Relaxed structures from a DFT study of a vacancy of F in CaF2 (Fm-3m)

They can include metastable forms and reference structures, such as a clean host or a free molecule. Learned potentials proposed many of the starting structures, and made any amorphous part.

A periodic cell (Ca40F79, net moment 1 μB), relaxed in r2SCAN:
119
Lattice="-5.4383 8.1575 8.1575 -8.1575 8.1575 -5.4383 -8.1575 -5.4383 8.1575" pbc="T T T"
Ca -8.16 8.153 -5.433
F -6.798 6.798 -4.077
Ca -8.158 5.439 -2.718
F -6.798 4.08 -1.36
F -4.08 4.079 -1.359
F -9.524 6.799 -1.358
F -6.8 6.799 -1.359
F -9.516 9.517 -1.357
Ca -8.159 2.724 -0.004
Ca -2.724 2.717 0.005
Ca -10.881 5.44 0
Ca -5.439 5.438 0.001
Ca -8.158 8.158 0.001
Ca -10.872 10.882 0.002
F -6.805 1.366 1.354
F -4.083 1.356 1.364
F -1.363 1.358 1.365
F -12.24 4.083 1.357
F -9.52 4.084 1.358
F -6.799 4.081 1.36
F -4.081 4.076 1.361
F -12.231 6.805 1.368
F -9.516 6.8 1.36
F -6.797 6.801 1.36
F -12.224 9.528 1.37
F -9.511 9.519 1.362
F -12.235 12.24 1.36
Ca -2.724 0 2.721
Ca -10.881 2.724 2.717
Ca -5.44 2.716 2.72
Ca -13.597 5.439 2.716
Ca -8.158 5.438 2.719
Ca -10.872 8.16 2.725
Ca -13.592 10.88 2.723
F -4.096 -1.359 4.08
F -6.798 1.342 4.079
F -12.237 1.36 4.079
F -9.524 1.365 4.072
F -4.073 1.367 4.086
F -14.956 4.079 4.081
F -12.239 4.08 4.076
F -9.518 4.08 4.077
F -6.798 4.07 4.078
F -4.079 4.083 4.079
F -14.956 6.797 4.07
F -12.236 6.798 4.083
F -9.517 6.797 4.08
F -6.798 6.793 4.079
F -14.954 9.515 4.077
F -12.235 9.517 4.083
F -9.516 9.519 4.082
F -14.95 12.236 4.079
F -12.231 12.238 4.081
F -14.956 14.954 4.081
Ca -10.873 -0.001 5.437
Ca -13.596 2.72 5.439
Ca -8.157 2.714 5.437
Ca -16.315 5.438 5.438
Ca -10.878 5.437 5.439
Ca -5.437 5.438 5.437
Ca -13.595 8.156 5.438
Ca -8.162 8.152 5.441
Ca -16.311 10.872 5.435
Ca -10.875 10.877 5.44
Ca -5.423 0.016 5.454
F -6.805 -4.084 6.804
F -9.523 -1.367 6.804
F -6.798 -1.36 6.781
F -12.236 1.358 6.796
F -9.515 1.355 6.794
F -6.792 1.365 6.803
F -14.955 4.079 6.801
F -12.237 4.078 6.796
F -9.517 4.075 6.793
F -6.796 4.077 6.796
F -17.675 6.799 6.797
F -14.955 6.798 6.794
F -12.237 6.797 6.807
F -9.519 6.795 6.798
F -6.798 6.794 6.798
F -17.677 9.517 6.795
F -14.955 9.517 6.794
F -12.237 9.517 6.798
F -9.521 9.515 6.802
F -17.669 12.231 6.791
F -14.956 12.238 6.796
Ca -8.157 -0.002 8.153
Ca -10.876 2.714 8.152
Ca -13.596 5.438 8.161
Ca -8.154 5.435 8.153
Ca -16.319 8.16 8.152
Ca -10.878 8.157 8.162
Ca -19.036 10.881 8.157
F -9.518 -1.361 9.518
F -12.236 1.357 9.516
F -9.517 1.355 9.513
F -14.952 4.081 9.519
F -12.23 4.072 9.51
F -9.506 4.067 9.505
F -17.673 6.801 9.519
F -14.961 6.804 9.51
F -12.237 6.797 9.534
F -9.511 6.791 9.512
F -20.395 9.517 9.517
F -17.679 9.521 9.515
F -14.967 9.529 9.506
Ca -10.878 0.001 10.875
Ca -13.596 2.722 10.876
Ca -16.309 5.439 10.877
Ca -10.861 5.423 10.861
Ca -19.033 8.159 10.877
Ca -13.611 8.173 10.861
F -12.237 1.368 12.236
F -14.961 4.071 12.243
F -12.237 4.096 12.236
F -17.666 6.798 12.237
F -14.938 6.797 12.236
Ca -13.611 5.423 13.611
F -14.967 4.068 14.967

A periodic cell (Ca40F79, charge -1), relaxed in r2SCAN:
119
Lattice="-5.4383 8.1575 8.1575 -8.1575 8.1575 -5.4383 -8.1575 -5.4383 8.1575" pbc="T T T"
F -6.798 6.799 -4.078
F -6.798 4.08 -1.359
F -4.085 4.08 -1.359
F -9.473 6.796 -1.362
F -6.78 6.796 -1.362
F -9.51 9.515 -1.356
Ca -8.159 2.711 0.009
Ca -2.709 2.719 -0.008
Ca -10.879 5.437 -0.002
Ca -5.433 5.438 0.002
Ca -8.152 8.156 -0.002
Ca -10.886 10.865 0.002
F -4.065 1.369 1.346
F -6.793 1.37 1.35
F -1.349 1.362 1.367
F -12.222 4.065 1.369
F -9.507 4.086 1.362
F -6.794 4.084 1.357
F -4.073 4.082 1.357
F -12.225 6.792 1.361
F -9.51 6.801 1.358
F -6.795 6.794 1.356
F -12.223 9.534 1.377
F -9.513 9.512 1.355
F -12.243 12.242 1.359
Ca -2.721 -0.002 2.718
Ca -10.867 2.711 2.719
Ca -5.437 2.712 2.719
Ca -13.595 5.438 2.712
Ca -8.154 5.444 2.719
Ca -10.886 8.16 2.707
Ca -13.602 10.868 2.711
Ca -8.114 -0.043 2.764
F -3.979 -1.364 4.074
F -12.243 1.36 4.081
F -9.527 1.371 4.086
F -4.068 1.361 4.073
F -6.798 1.457 4.079
F -14.951 4.076 4.084
F -12.231 4.076 4.082
F -9.516 4.088 4.074
F -6.798 4.12 4.077
F -4.078 4.065 4.08
F -14.955 6.796 4.12
F -12.235 6.799 4.066
F -9.517 6.804 4.073
F -6.8 6.811 4.078
F -14.959 9.519 4.082
F -12.243 9.516 4.085
F -9.528 9.518 4.075
F -14.953 12.238 4.08
F -12.252 12.234 4.077
F -14.948 14.955 4.075
Ca -8.114 -2.674 5.395
Ca -10.872 0.002 5.44
Ca -5.482 -0.045 5.394
Ca -13.59 2.721 5.438
Ca -8.158 2.717 5.438
Ca -16.312 5.438 5.445
Ca -10.876 5.444 5.432
Ca -5.442 5.439 5.437
Ca -13.6 8.156 5.439
Ca -8.152 8.17 5.437
Ca -16.323 10.882 5.439
Ca -10.884 10.877 5.436
Ca -13.595 13.595 5.437
F -6.793 -4.088 6.808
F -9.527 -1.353 6.81
F -12.236 1.365 6.803
F -9.526 1.374 6.812
F -6.804 1.367 6.806
F -14.952 4.075 6.794
F -12.235 4.081 6.794
F -9.522 4.09 6.79
F -6.802 4.081 6.801
F -17.674 6.792 6.804
F -14.957 6.797 6.812
F -12.236 6.799 6.757
F -9.515 6.804 6.789
F -6.8 6.793 6.796
F -17.672 9.508 6.804
F -14.957 9.515 6.793
F -12.242 9.52 6.795
F -9.525 9.525 6.788
F -17.664 12.223 6.803
F -14.948 12.232 6.798
F -6.798 -1.36 6.896
Ca -8.159 -5.43 8.15
Ca -8.158 -0.001 8.155
Ca -10.875 2.73 8.168
Ca -13.593 5.441 8.165
Ca -8.166 5.439 8.163
Ca -16.31 8.156 8.17
Ca -10.876 8.159 8.16
Ca -19.034 10.879 8.159
F -12.235 6.8 9.42
F -9.516 -1.365 9.526
F -12.235 1.355 9.519
F -9.522 1.351 9.528
F -14.961 4.07 9.508
F -12.239 4.071 9.51
F -9.499 4.062 9.501
F -17.686 6.794 9.518
F -14.966 6.794 9.515
F -9.507 6.803 9.504
F -20.399 9.515 9.52
F -17.683 9.507 9.525
F -14.972 9.534 9.501
Ca -10.876 -0.007 10.883
Ca -13.593 2.727 10.879
Ca -16.313 5.44 10.879
Ca -10.918 5.482 10.921
Ca -19.041 8.155 10.877
F -12.236 1.318 12.238
F -12.235 3.982 12.239
F -14.967 4.077 12.232
F -17.719 6.8 12.238
F -15.054 6.801 12.24
F -14.972 4.063 14.972
